Relaxed structures from a DFT study of the etch step (*C)3Si(OH) + HCl(g) → (*C)2SiCl(OH) + *CH (HCl breaking the Si-C back bond) on 4H-SiC(0001), with one OH on each top Si atom

They can include metastable forms, forms that only their symmetry keeps from distorting, and reference structures, such as a clean host or a free molecule. Many lattices were held, and may come from another functional. Learned potentials proposed many of the starting structures, and made any amorphous part.

A slab (48 C, 1 Cl, 25 H, 12 O and 48 Si atoms), relaxed in r2SCAN+rVV10 with the first 36 atoms held:
134
Lattice="10.6518 0 0 -5.3259 9.2248 0 0 0 27.5" pbc="T T F"
H 0 0 6
H 5.326 0 6
H 2.663 1.538 6
H 7.989 1.538 6
H 0 3.075 6
H 5.326 3.075 6
H -2.663 4.613 6
H 2.663 4.613 6
H 0 6.15 6
H 5.326 6.15 6
H -2.663 7.688 6
H 2.663 7.688 6
C 0 0 7.098
C 5.326 0 7.098
C 2.663 1.537 7.098
C 7.989 1.537 7.098
C 0 3.075 7.098
C 5.326 3.075 7.098
C -2.663 4.612 7.098
C 2.663 4.612 7.098
C 0 6.15 7.098
C 5.326 6.15 7.098
C -2.663 7.687 7.098
C 2.663 7.687 7.098
Si 3.551 0 7.729
Si 8.877 0 7.729
Si 0.888 1.537 7.729
Si 6.214 1.537 7.729
Si -1.775 3.075 7.729
Si 3.551 3.075 7.729
Si 0.888 4.612 7.729
Si 6.213 4.612 7.729
Si -1.775 6.15 7.729
Si 3.551 6.15 7.729
Si -4.438 7.687 7.729
Si 0.888 7.687 7.729
C 3.552 0.002 9.601
C 8.873 0.006 9.617
C 0.886 1.544 9.618
C 6.219 1.534 9.619
C 3.564 3.076 9.614
C 8.872 3.08 9.632
C 0.887 4.607 9.618
C 6.22 4.613 9.623
C -1.779 6.146 9.622
C 3.549 6.151 9.601
C -4.44 7.692 9.609
C 0.881 7.676 9.615
Si -0.003 0.006 10.239
Si 2.669 1.54 10.229
Si 2.67 4.612 10.231
Si 5.32 6.152 10.228
Si -2.662 7.695 10.228
Si 2.66 7.685 10.229
Si -0.003 9.218 10.234
Si 7.989 1.544 10.265
Si -0.007 3.078 10.264
Si 5.343 3.073 10.255
Si -2.664 4.615 10.28
Si -0.008 6.134 10.255
C -0.002 0.005 12.117
C 2.677 1.543 12.098
C 5.356 3.071 12.148
C 2.676 4.611 12.101
C -0.013 6.122 12.147
C 5.309 6.156 12.096
C -2.66 7.708 12.097
C 2.656 7.68 12.098
C -0.006 9.212 12.108
C 7.989 1.545 12.167
C -0.01 3.078 12.162
C -2.673 4.634 12.202
Si 1.779 0.02 12.733
Si 4.452 1.532 12.745
Si 1.793 3.076 12.729
Si 4.451 4.607 12.745
Si 1.774 6.136 12.738
Si -3.584 6.211 12.731
Si -0.892 7.67 12.75
Si 4.426 7.692 12.731
Si 1.766 9.205 12.733
Si -0.882 1.528 12.793
Si 7.123 3.089 12.857
Si -0.907 4.599 12.86
C 1.785 0.047 14.611
C 4.479 1.51 14.624
C 1.846 3.064 14.585
C 4.476 4.591 14.625
C 1.782 6.111 14.605
C -3.659 6.35 14.605
C -0.891 7.638 14.634
C 4.409 7.698 14.611
C 1.75 9.148 14.602
C 9.779 1.504 14.71
C 7.146 3.018 14.814
C -0.854 4.544 14.823
H -3.116 5.43 14.788
Si 2.724 1.547 15.221
Si 2.701 4.598 15.224
Si 5.252 6.174 15.243
Si 2.646 7.637 15.22
Si -5.299 9.192 15.243
Si -0.004 9.175 15.22
Si 7.976 1.378 15.29
Si 0.145 3.002 15.309
Si 5.34 3.05 15.306
Si 0.029 6.122 15.31
Si -2.643 7.776 15.254
Si -2.352 4.082 15.898
O 7.852 1.035 16.926
O 2.87 1.61 16.867
O 0.653 2.971 16.911
O 5.296 3.07 16.947
O 2.75 4.621 16.869
O 0.11 6.126 16.947
O 4.967 6.241 16.871
O 2.62 7.591 16.877
O -2.475 8.034 16.872
O -5.15 9.117 16.891
O 0.092 9.143 16.87
O -1.713 3.098 17.051
H 7.056 0.532 17.193
H 1.928 4.25 17.237
H 3.209 6.878 17.191
H 2.049 1.974 17.254
H 4.476 2.674 17.294
H 5.061 5.385 17.314
H 0.787 6.728 17.297
H -3.275 8.405 17.28
H -0.75 8.88 17.286
H 8.379 2.34 17.387
Cl -3.064 5.328 17.379
H 4.712 8.807 17.355
H -0.144 3.015 17.473

A slab (48 C, 1 Cl, 25 H, 12 O and 48 Si atoms), relaxed in r2SCAN+rVV10 with the first 36 atoms held:
134
Lattice="10.6518 0 0 -5.3259 9.2248 0 0 0 27.5" pbc="T T F"
H 0 0 6
H 5.326 0 6
H 2.663 1.538 6
H 7.989 1.538 6
H 0 3.075 6
H 5.326 3.075 6
H -2.663 4.613 6
H 2.663 4.613 6
H 0 6.15 6
H 5.326 6.15 6
H -2.663 7.688 6
H 2.663 7.688 6
C 0 0 7.098
C 5.326 0 7.098
C 2.663 1.537 7.098
C 7.989 1.537 7.098
C 0 3.075 7.098
C 5.326 3.075 7.098
C -2.663 4.612 7.098
C 2.663 4.612 7.098
C 0 6.15 7.098
C 5.326 6.15 7.098
C -2.663 7.687 7.098
C 2.663 7.687 7.098
Si 3.551 0 7.729
Si 8.877 0 7.729
Si 0.888 1.537 7.729
Si 6.214 1.537 7.729
Si -1.775 3.075 7.729
Si 3.551 3.075 7.729
Si 0.888 4.612 7.729
Si 6.213 4.612 7.729
Si -1.775 6.15 7.729
Si 3.551 6.15 7.729
Si -4.438 7.687 7.729
Si 0.888 7.687 7.729
C 3.552 0.002 9.601
C 8.873 0.005 9.618
C 0.885 1.544 9.618
C 6.219 1.535 9.619
C -1.779 3.08 9.632
C 3.564 3.076 9.614
C 0.887 4.606 9.619
C 6.22 4.614 9.622
C -1.779 6.145 9.621
C 3.548 6.15 9.601
C -4.44 7.692 9.609
C 0.881 7.677 9.615
Si -0.002 0.006 10.241
Si 2.668 1.54 10.229
Si 2.669 4.611 10.232
Si 5.32 6.153 10.228
Si -2.662 7.693 10.227
Si 2.66 7.684 10.231
Si -0.003 9.219 10.233
Si 7.989 1.543 10.266
Si -0.007 3.078 10.265
Si 5.343 3.074 10.254
Si -2.663 4.615 10.278
Si -0.007 6.134 10.255
C 0 0.005 12.12
C 2.675 1.542 12.098
C 5.356 3.074 12.146
C 2.674 4.61 12.103
C -0.012 6.123 12.146
C 5.307 6.159 12.096
C -2.66 7.705 12.096
C 2.655 7.679 12.101
C -0.006 9.213 12.105
C 7.991 1.543 12.169
C -0.01 3.077 12.165
C -2.672 4.632 12.199
Si 1.781 0.015 12.734
Si 4.452 1.535 12.738
Si 1.791 3.075 12.732
Si 4.45 4.61 12.744
Si 1.774 6.135 12.742
Si 7.067 6.206 12.727
Si -0.891 7.672 12.745
Si 4.425 7.696 12.738
Si 1.764 9.204 12.735
Si -0.88 1.526 12.801
Si 7.124 3.088 12.852
Si -0.905 4.6 12.858
C 1.791 0.039 14.613
C 4.479 1.521 14.615
C 1.843 3.061 14.59
C 4.475 4.598 14.624
C 1.781 6.109 14.612
C 6.987 6.338 14.6
C -0.89 7.644 14.628
C 4.407 7.71 14.619
C 1.743 9.145 14.603
C 9.779 1.505 14.717
C 7.147 3.017 14.806
C -0.85 4.549 14.823
H 7.513 5.41 14.79
Si 2.725 1.544 15.211
Si 2.702 4.596 15.23
Si 5.243 6.185 15.242
Si 2.643 7.639 15.233
Si -2.651 7.764 15.236
Si -0.01 9.189 15.215
Si 7.972 1.374 15.291
Si 0.144 2.999 15.329
Si 5.342 3.06 15.297
Si 0.029 6.13 15.305
Si -5.298 9.202 15.274
Si -2.342 4.066 15.882
O 0.088 0 16.912
O 7.827 1.079 16.924
O 2.921 1.577 16.859
O 0.689 2.961 16.92
O 5.302 3.091 16.941
O 2.767 4.583 16.873
O 0.059 6.178 16.948
O 4.965 6.29 16.87
O 2.543 7.595 16.876
O -2.636 8.006 16.871
O 0.061 9.211 16.871
O -1.676 3.1 17.027
H 7.029 0.58 17.194
H 1.968 4.154 17.232
H 4.56 0.284 17.284
H 2.083 1.817 17.294
H 4.427 2.845 17.286
H 5.004 5.439 17.328
H 0.8 6.709 17.292
H 3.326 7.159 17.261
H -4.543 8.665 17.292
H 8.426 2.323 17.365
Cl 7.538 5.256 17.412
H -2.163 7.326 17.368
H -0.093 2.987 17.499

A slab (48 C, 1 Cl, 25 H, 12 O and 48 Si atoms), relaxed in r2SCAN+rVV10 with the first 36 atoms held:
134
Lattice="10.6518 0 0 -5.3259 9.2248 0 0 0 27.5" pbc="T T F"
H 0 0 6
H 5.326 0 6
H 2.663 1.538 6
H 7.989 1.538 6
H 0 3.075 6
H 5.326 3.075 6
H -2.663 4.613 6
H 2.663 4.613 6
H 0 6.15 6
H 5.326 6.15 6
H -2.663 7.688 6
H 2.663 7.688 6
C 0 0 7.098
C 5.326 0 7.098
C 2.663 1.537 7.098
C 7.989 1.537 7.098
C 0 3.075 7.098
C 5.326 3.075 7.098
C -2.663 4.612 7.098
C 2.663 4.612 7.098
C 0 6.15 7.098
C 5.326 6.15 7.098
C -2.663 7.687 7.098
C 2.663 7.687 7.098
Si 3.551 0 7.729
Si 8.877 0 7.729
Si 0.888 1.537 7.729
Si 6.214 1.537 7.729
Si -1.775 3.075 7.729
Si 3.551 3.075 7.729
Si 0.888 4.612 7.729
Si 6.213 4.612 7.729
Si -1.775 6.15 7.729
Si 3.551 6.15 7.729
Si -4.438 7.687 7.729
Si 0.888 7.687 7.729
C 3.551 0.002 9.601
C 8.872 0.005 9.618
C 0.886 1.543 9.617
C 6.219 1.534 9.62
C -1.779 3.081 9.631
C 3.564 3.076 9.614
C 0.888 4.606 9.619
C 6.219 4.614 9.623
C -1.779 6.146 9.622
C 3.549 6.15 9.601
C -4.44 7.691 9.609
C 0.881 7.676 9.615
Si -0.003 0.005 10.239
Si 2.669 1.54 10.228
Si 2.67 4.613 10.233
Si 5.32 6.152 10.23
Si -2.662 7.694 10.229
Si 2.659 7.683 10.229
Si -0.004 9.218 10.232
Si 7.99 1.544 10.264
Si -0.006 3.077 10.263
Si 5.343 3.074 10.256
Si -2.664 4.616 10.28
Si -0.007 6.134 10.254
C -0.002 0.002 12.116
C 2.676 1.544 12.095
C 5.356 3.072 12.149
C 2.677 4.613 12.106
C -0.013 6.121 12.148
C 5.309 6.158 12.099
C -2.661 7.707 12.098
C 2.653 7.677 12.098
C -0.007 9.212 12.104
C 7.992 1.546 12.165
C -0.008 3.075 12.161
C -2.674 4.636 12.201
Si 1.779 0.02 12.73
Si 4.452 1.532 12.741
Si 1.794 3.076 12.728
Si 1.772 6.135 12.744
Si -3.586 6.211 12.738
Si -0.892 7.67 12.745
Si 4.422 7.692 12.736
Si 1.766 9.206 12.726
Si -0.878 1.524 12.795
Si 4.453 4.608 12.751
Si 7.124 3.09 12.855
Si -0.907 4.595 12.854
C 1.785 0.049 14.606
C 4.479 1.51 14.617
C 1.85 3.063 14.586
C 4.48 4.591 14.633
C 1.775 6.105 14.622
C -3.662 6.353 14.614
C -0.889 7.639 14.632
C 4.401 7.696 14.613
C 1.751 9.149 14.585
C -0.865 1.498 14.715
C 7.151 3.018 14.808
C -0.851 4.537 14.81
H -3.121 5.434 14.808
Si 2.728 1.545 15.217
Si 2.709 4.592 15.22
Si 2.643 7.637 15.234
Si -2.643 7.784 15.244
Si 0.005 9.182 15.212
Si 7.979 1.372 15.279
Si 0.149 2.999 15.31
Si 5.348 3.045 15.312
Si 0.022 6.121 15.288
Si 5.253 6.173 15.268
Si -5.3 9.178 15.252
Si -2.338 4.067 15.891
O 7.856 1.038 16.912
O 2.868 1.602 16.865
O 0.666 2.984 16.911
O 5.35 3.015 16.946
O 2.818 4.61 16.868
O 0.189 6.187 16.938
O 5.109 6.234 16.895
O 2.659 7.584 16.873
O -2.449 8.047 16.865
O -5.156 9.06 16.898
O 0.106 9.173 16.862
O -1.704 3.082 17.042
H 7.044 0.563 17.185
H 2.052 1.98 17.248
H 4.516 2.689 17.319
H 2 4.303 17.291
H 4.389 5.691 17.255
H 1.881 7.142 17.25
H -3.252 8.412 17.275
H 4.901 8.404 17.297
H -0.757 9.035 17.288
H 8.4 2.293 17.355
Cl -2.953 5.355 17.391
H -0.637 6.309 17.429
H -0.133 2.99 17.472

A slab (48 C, 1 Cl, 25 H, 12 O and 48 Si atoms), relaxed in r2SCAN+rVV10 with the first 36 atoms held:
134
Lattice="10.6518 0 0 -5.3259 9.2248 0 0 0 27.5" pbc="T T F"
H 0 0 6
H 5.326 0 6
H 2.663 1.538 6
H 7.989 1.538 6
H 0 3.075 6
H 5.326 3.075 6
H -2.663 4.613 6
H 2.663 4.613 6
H 0 6.15 6
H 5.326 6.15 6
H -2.663 7.688 6
H 2.663 7.688 6
C 0 0 7.098
C 5.326 0 7.098
C 2.663 1.537 7.098
C 7.989 1.537 7.098
C 0 3.075 7.098
C 5.326 3.075 7.098
C -2.663 4.612 7.098
C 2.663 4.612 7.098
C 0 6.15 7.098
C 5.326 6.15 7.098
C -2.663 7.687 7.098
C 2.663 7.687 7.098
Si 3.551 0 7.729
Si 8.876 0 7.729
Si 0.888 1.537 7.729
Si 6.214 1.537 7.729
Si -1.775 3.075 7.729
Si 3.551 3.075 7.729
Si 0.888 4.612 7.729
Si 6.214 4.612 7.729
Si -1.775 6.15 7.729
Si 3.551 6.15 7.729
Si -4.438 7.687 7.729
Si 0.888 7.687 7.729
C 0.881 1.548 9.615
C 6.212 1.534 9.609
C -1.779 3.08 9.623
C 3.549 3.075 9.601
C 0.888 4.618 9.619
C 6.22 4.611 9.623
C -1.779 6.145 9.631
C 3.564 6.149 9.615
C -4.433 7.69 9.619
C 0.886 7.681 9.617
C -1.78 9.221 9.618
C 3.552 9.223 9.601
Si -0.003 0.005 10.232
Si 2.659 1.543 10.229
Si 7.99 1.532 10.229
Si 5.32 3.072 10.229
Si 2.67 4.613 10.234
Si 2.669 7.686 10.229
Si -0.003 9.22 10.238
Si -0.007 3.09 10.256
Si 7.988 4.611 10.281
Si -0.006 6.146 10.263
Si 5.343 6.151 10.256
Si -2.662 7.682 10.263
C -0.006 0.01 12.105
C 7.991 1.52 12.098
C 2.653 1.55 12.099
C 5.309 3.065 12.097
C 2.677 4.615 12.105
C 5.357 6.151 12.148
C 2.676 7.684 12.098
C -0.002 9.222 12.114
C -0.013 3.102 12.151
C 7.979 4.593 12.202
C -0.007 6.146 12.16
C -2.66 7.682 12.163
Si 1.765 0.022 12.725
Si -0.891 1.55 12.746
Si 4.423 1.531 12.735
Si 7.066 3.018 12.735
Si 1.772 3.094 12.745
Si 1.794 6.152 12.731
Si 4.452 7.689 12.742
Si 1.778 9.21 12.731
Si 4.454 4.613 12.751
Si -0.878 7.696 12.787
Si -0.906 4.627 12.859
Si -3.528 6.141 12.855
C 1.75 0.082 14.59
C 4.403 1.518 14.615
C -0.887 1.568 14.633
C 6.992 2.881 14.607
C 1.777 3.126 14.625
C 4.483 4.619 14.629
C 1.849 6.166 14.588
C 4.478 7.699 14.618
C 1.785 9.186 14.609
C -0.863 7.714 14.698
H 7.527 3.804 14.796
C -0.85 4.675 14.821
C -3.5 6.219 14.808
Si -0.001 0.021 15.214
Si 5.354 0.026 15.244
Si 8.007 1.455 15.246
Si 2.646 1.593 15.215
Si 2.714 4.64 15.227
Si 2.724 7.687 15.221
Si 5.261 3.038 15.277
Si 0.02 3.085 15.293
Si 0.149 6.217 15.316
Si 5.345 6.158 15.311
Si -2.663 7.854 15.267
Si -2.346 5.157 15.896
O 5.5 0.056 16.894
O 8.197 1.268 16.866
O 2.696 1.692 16.871
O 0.164 2.946 16.94
O 5.111 2.968 16.903
O 2.805 4.66 16.875
O 5.342 6.143 16.944
O 0.683 6.229 16.913
O 2.882 7.697 16.86
O -2.751 8.218 16.905
O -5.214 9.183 16.87
O -1.68 6.147 17.028
H 1.904 2.131 17.235
H 4.216 2.691 17.173
H 2.018 5.109 17.239
H -3.613 8.627 17.154
H 7.382 1.022 17.329
H 4.588 5.67 17.331
H -2.22 6.931 17.348
H 2.057 7.439 17.301
H 4.668 8.756 17.284
H 4.682 0.263 17.367
H -0.584 2.497 17.364
Cl 7.61 3.937 17.394
H -0.106 6.183 17.483
